Relaxed point defects in MnNiAl2 (P4/mmm)

Each is one defect in a periodic cell, named by the atoms that it adds and removes. Nearby atoms may have rearranged, and its site needn't be the most stable one. Unless it was free, the lattice is the bulk crystal's, which may come from another functional.

One Mn vacancy (Al32Mn15Ni16, net moment 42.5 μB), relaxed in r2SCAN:
63
Lattice="5.5941 5.5941 -6.4919 5.5941 -5.5941 -6.4919 -5.5941 -5.5941 -6.4919" pbc="T T T"
Al 4.204 -4.204 -17.798
Al 4.203 -4.203 -14.762
Mn 2.811 -5.594 -12.984
Mn 2.813 -2.813 -12.984
Mn 5.594 -2.811 -12.984
Al -1.39 -1.39 -11.306
Al 1.39 -1.39 -11.306
Al 1.39 1.39 -11.306
Al -1.415 -6.98 -11.219
Al 1.415 -6.98 -11.219
Al -1.415 -4.209 -11.219
Al 1.415 -4.209 -11.219
Al 4.203 -4.203 -11.205
Al 4.209 -1.415 -11.219
Al 6.98 -1.415 -11.219
Al 4.209 1.415 -11.219
Al 6.98 1.415 -11.219
Ni 0 -8.412 -9.792
Ni 0 -2.776 -9.792
Ni 0 0 -9.791
Ni 2.776 0 -9.792
Ni 8.412 0 -9.792
Ni -2.818 -5.594 -9.683
Ni 0 -5.594 -9.738
Ni 2.818 -5.594 -9.683
Ni 2.797 -2.797 -9.738
Ni 5.594 -2.818 -9.683
Ni 5.594 0 -9.738
Ni 5.594 2.818 -9.683
Al -1.385 -7.009 -8.256
Al 1.385 -7.009 -8.256
Al -1.385 -4.179 -8.256
Al 1.385 -4.179 -8.256
Al -1.391 -1.391 -8.27
Al 1.391 -1.391 -8.27
Al 4.179 -1.385 -8.256
Al 7.009 -1.385 -8.256
Al 1.391 1.391 -8.27
Al 4.179 1.385 -8.256
Al 7.009 1.385 -8.256
Al 4.204 -4.204 -8.17
Mn -2.709 -5.594 -6.492
Mn 0 -5.594 -6.492
Mn 2.709 -5.594 -6.492
Mn -2.781 -2.781 -6.492
Mn 0 -2.783 -6.492
Mn 2.781 -2.781 -6.492
Mn 5.594 -2.709 -6.492
Mn 0 0 -6.492
Mn 2.783 0 -6.492
Mn 5.594 0 -6.492
Mn 5.594 2.709 -6.492
Mn 2.781 2.781 -6.492
Al -1.391 -1.391 -4.713
Al 1.391 -1.391 -4.713
Al 1.391 1.391 -4.713
Ni -2.797 -2.797 -3.246
Ni 2.797 -2.797 -3.246
Ni 0 0 -3.193
Ni 2.797 2.797 -3.246
Al -1.39 -1.39 -1.678
Al 1.39 -1.39 -1.678
Al 1.39 1.39 -1.678
